Relaxed structures: Pnnm RuSb2(101) on Fm-3m MgO(100)

1 cell of RuSb2(101) on 5 of MgO(100), with [10-1] along [01-3]; the film is strained by −1.2% and −2.2% in the plane and +0.8% along its normal. The learned potential PET-MAD placed the film on the substrate, for up to three pairs of terminations. DFT then relaxed up to 6 Å on each side of the interface, with the rest of the substrate held and the rest of the film rigid, and the same atoms of each slab alone.

The interface (45 Mg, 45 O, 16 Ru and 32 Sb atoms), relaxed in r2SCAN+rVV10:
138
Lattice="2.9591 5.9181 0 -5.9181 2.9591 0 0 0 53.76" pbc="T T F"
O -1.482 1.479 6.786
Mg -2.962 2.959 6.802
Mg -0.003 2.959 6.802
O -4.441 4.438 6.786
O -1.482 4.438 6.786
O 1.477 4.438 6.786
Mg -2.962 5.918 6.802
Mg -0.003 5.918 6.802
Mg 2.956 5.918 6.802
O -1.482 7.397 6.786
Mg -1.482 1.479 8.89
O -2.962 2.958 8.909
O -0.003 2.959 8.909
Mg -4.441 4.439 8.89
Mg -1.482 4.439 8.89
Mg 1.477 4.439 8.89
O -2.962 5.918 8.909
O -0.003 5.918 8.909
O 2.956 5.918 8.909
Mg -1.482 7.397 8.89
O -1.481 1.479 11.002
Mg -2.961 2.959 10.985
Mg -0.002 2.959 10.985
O -4.44 4.438 11.002
O -1.481 4.438 11.002
O 1.478 4.438 11.002
Mg -2.961 5.918 10.985
Mg -0.002 5.918 10.985
Mg 2.957 5.918 10.985
O -1.481 7.397 11.002
O 0 0 13.085
Mg -1.48 1.48 13.085
O -2.959 2.959 13.085
O 0 2.959 13.085
Mg -4.439 4.439 13.085
Mg -1.48 4.439 13.085
Mg 1.48 4.439 13.085
O -2.959 5.918 13.085
O 0 5.918 13.085
Mg -1.48 7.398 13.085
Mg 0 0 15.177
O -1.48 1.48 15.177
Mg -2.959 2.959 15.177
Mg 0 2.959 15.177
O -4.439 4.439 15.177
O -1.48 4.439 15.177
O 1.48 4.439 15.177
Mg -2.959 5.918 15.177
Mg 0 5.918 15.177
O -1.48 7.398 15.177
O 0 0 17.27
Mg -1.48 1.48 17.27
O -2.959 2.959 17.27
O 0 2.959 17.27
Mg -4.439 4.439 17.27
Mg -1.48 4.439 17.27
Mg 1.48 4.439 17.27
O -2.959 5.918 17.27
O 0 5.918 17.27
Mg -1.48 7.398 17.27
O -1.48 1.477 19.371
Mg -5.916 2.958 19.371
Mg -2.958 2.957 19.369
Mg 0.002 2.958 19.369
O -4.435 4.439 19.369
O -1.479 4.437 19.369
O 1.483 4.44 19.372
Mg -2.957 5.918 19.37
Mg 0.001 5.917 19.371
O -1.478 7.396 19.369
Mg -1.482 1.474 21.472
O -5.901 2.951 21.474
O -2.969 2.958 21.477
O 0.005 2.958 21.457
Mg -4.436 4.436 21.465
Mg -1.468 4.441 21.466
Mg 1.483 4.443 21.475
O -2.944 5.912 21.483
O -0.012 5.923 21.485
Mg -1.478 7.388 21.469
O -1.475 1.498 23.521
O 1.497 4.423 23.528
Mg -0.038 0.028 23.595
Mg 0.028 2.938 23.551
Mg -2.95 2.964 23.564
O -4.438 4.432 23.595
O -1.473 4.43 23.591
Mg -2.998 5.913 23.598
Mg 0.066 5.897 23.672
O -1.497 7.399 23.694
Sb -1.447 4.093 26.145
Sb -1.243 7.574 26.13
Ru -3.984 4.209 26.565
Ru 0.352 5.743 26.767
Sb -0.638 1.437 26.965
Sb -3.871 6.772 27.001
Sb -3.571 3.136 28.891
Sb -0.819 5.442 28.986
Ru -1.843 1.267 29.413
Ru -3.354 5.686 29.418
Sb -3.135 8.22 29.937
Sb 0.042 2.941 29.956
Sb -2.905 4.454 31.728
Sb -0.144 6.774 31.727
Ru -1.195 2.57 32.265
Ru -2.676 7.005 32.263
Sb -5.407 3.638 32.798
Sb 0.71 4.291 32.803
Sb -2.441 2.181 34.57
Sb -2.242 5.779 34.571
Ru -0.532 3.895 35.108
Ru -2.014 8.33 35.106
Sb -4.744 4.963 35.641
Sb 1.373 5.616 35.646
Sb -1.778 3.506 37.413
Sb -1.58 7.104 37.414
Ru -4.311 3.737 37.949
Ru 0.13 5.22 37.951
Sb -0.924 1.023 38.489
Sb -4.082 6.288 38.484
Sb -3.876 2.511 40.257
Sb -1.115 4.831 40.256
Ru -3.648 5.062 40.792
Ru 0.793 6.545 40.794
Sb -0.261 2.348 41.332
Sb -3.419 7.613 41.327
Sb -3.207 3.844 43.118
Sb -0.447 6.163 43.118
Ru -1.525 1.935 43.596
Ru -2.985 6.363 43.595
Sb -5.724 3.027 44.129
Sb 0.409 3.659 44.133
Sb -2.701 1.699 46.123
Sb -2.464 5.279 46.122
Ru -0.727 3.344 46.373
Ru -2.335 7.847 46.371
Sb -5.052 4.397 46.972
Sb 1.102 5.017 46.974

The strained slab of Pnnm RuSb2(101) alone (16 Ru and 32 Sb atoms), relaxed in r2SCAN+rVV10:
48
Lattice="2.9591 5.9181 0 -5.9181 2.9591 0 0 0 34.56" pbc="T T F"
Sb -1.478 4.084 6.8
Sb -1.233 7.66 6.801
Ru -3.948 4.213 7.461
Ru 0.353 5.762 7.462
Sb -0.624 1.486 7.757
Sb -3.824 6.784 7.756
Sb -3.534 3.085 9.678
Sb -0.798 5.416 9.678
Ru -1.815 1.216 10.18
Ru -3.326 5.67 10.179
Sb 0.066 2.909 10.698
Sb -3.099 8.189 10.695
Sb -2.884 4.419 12.478
Sb -0.123 6.739 12.477
Ru -1.174 2.535 13.015
Ru -2.656 6.97 13.013
Sb -5.386 3.603 13.548
Sb 0.731 4.256 13.553
Sb -2.42 2.146 15.32
Sb -2.221 5.744 15.322
Ru -0.511 3.86 15.858
Ru -1.993 8.295 15.856
Sb -4.723 4.928 16.392
Sb 1.393 5.581 16.396
Sb -1.757 3.471 18.163
Sb -1.559 7.069 18.165
Ru -4.29 3.702 18.699
Ru 0.151 5.185 18.701
Sb -0.903 0.988 19.239
Sb -4.061 6.254 19.235
Sb -3.855 2.477 21.008
Sb -1.095 4.796 21.006
Ru -3.627 5.027 21.542
Ru 0.814 6.51 21.544
Sb -0.241 2.313 22.082
Sb -3.398 7.579 22.078
Sb -3.186 3.81 23.869
Sb -0.426 6.128 23.869
Ru -1.505 1.9 24.346
Ru -2.964 6.328 24.345
Sb -5.703 2.993 24.879
Sb 0.43 3.624 24.883
Sb -2.68 1.664 26.873
Sb -2.443 5.245 26.872
Ru -0.707 3.309 27.123
Ru -2.315 7.812 27.121
Sb -5.031 4.362 27.722
Sb 1.123 4.982 27.724
